Relaxed surfaces of SbCu2Te2 (R-3m)

Miller indices refer to the conventional cell with roughly a = 4.2 Å, c = 51.6 Å. A slab's termination, or an adsorbate's site, needn't be the most stable one. Unless it was free, the lattice is the bulk crystal's, which may come from another functional.

A (0001) slab with F added as an adsorbate (Cu12FSb6Te12), relaxed in r2SCAN with the first 15 atoms held:
31
Lattice="0 7.3256 0 -6.3441 3.6628 0 0 0 29.0647" pbc="T T F"
Te -2.115 1.221 6.399
Te -4.229 4.884 6.399
Te 0 4.884 6.399
Cu -4.229 2.442 7.174
Cu 0 2.442 7.174
Cu -2.115 6.105 7.174
Cu -2.115 1.221 8.936
Cu -4.229 4.884 8.936
Cu 0 4.884 8.936
Te 0 0 9.821
Te -2.115 3.663 9.821
Te -4.229 7.326 9.821
Te 0 0 12.62
Te -2.115 3.663 12.62
Te -4.229 7.326 12.62
Cu -4.23 2.442 13.322
Cu 0 2.442 13.333
Cu -2.115 6.105 13.333
Te -4.251 2.454 15.883
Te -0.015 2.455 15.886
Te -2.134 6.111 15.886
Cu -2.14 1.236 16.532
Cu -4.249 4.884 16.561
Cu -0.01 4.9 16.561
Sb -2.141 1.236 19.093
Sb -0.09 4.884 19.123
Sb -4.275 4.962 19.123
Sb -0.002 0.001 20.601
Sb -2.273 3.622 20.663
Sb -4.273 7.483 20.663
F -4.171 2.408 21.525

A (0001) slab with F added as an adsorbate (Cu12FSb6Te12), relaxed in r2SCAN with the first 15 atoms held:
31
Lattice="0 7.3256 0 -6.3441 3.6628 0 0 0 29.0647" pbc="T T F"
Te -2.115 1.221 6.399
Te -4.229 4.884 6.399
Te 0 4.884 6.399
Cu -4.229 2.442 7.174
Cu 0 2.442 7.174
Cu -2.115 6.105 7.174
Cu -2.115 1.221 8.936
Cu -4.229 4.884 8.936
Cu 0 4.884 8.936
Te 0 0 9.821
Te -2.115 3.663 9.821
Te -4.229 7.326 9.821
Te 0 0 12.62
Te -2.115 3.663 12.62
Te -4.229 7.326 12.62
Cu -0.001 2.443 13.33
Cu -2.117 6.104 13.329
Cu -4.229 9.766 13.33
Te -4.241 2.448 15.887
Te 0 2.429 15.887
Te -2.13 6.096 15.886
Cu -0.011 4.872 16.5
Cu -2.131 8.543 16.5
Cu -4.243 4.876 16.562
Sb -2.067 1.216 19.073
Sb -4.236 4.88 19.117
Sb -6.324 8.59 19.073
Sb -2.086 3.661 20.568
Sb -4.217 7.352 20.568
Sb -6.229 3.729 20.842
F -5.104 4.379 22.379
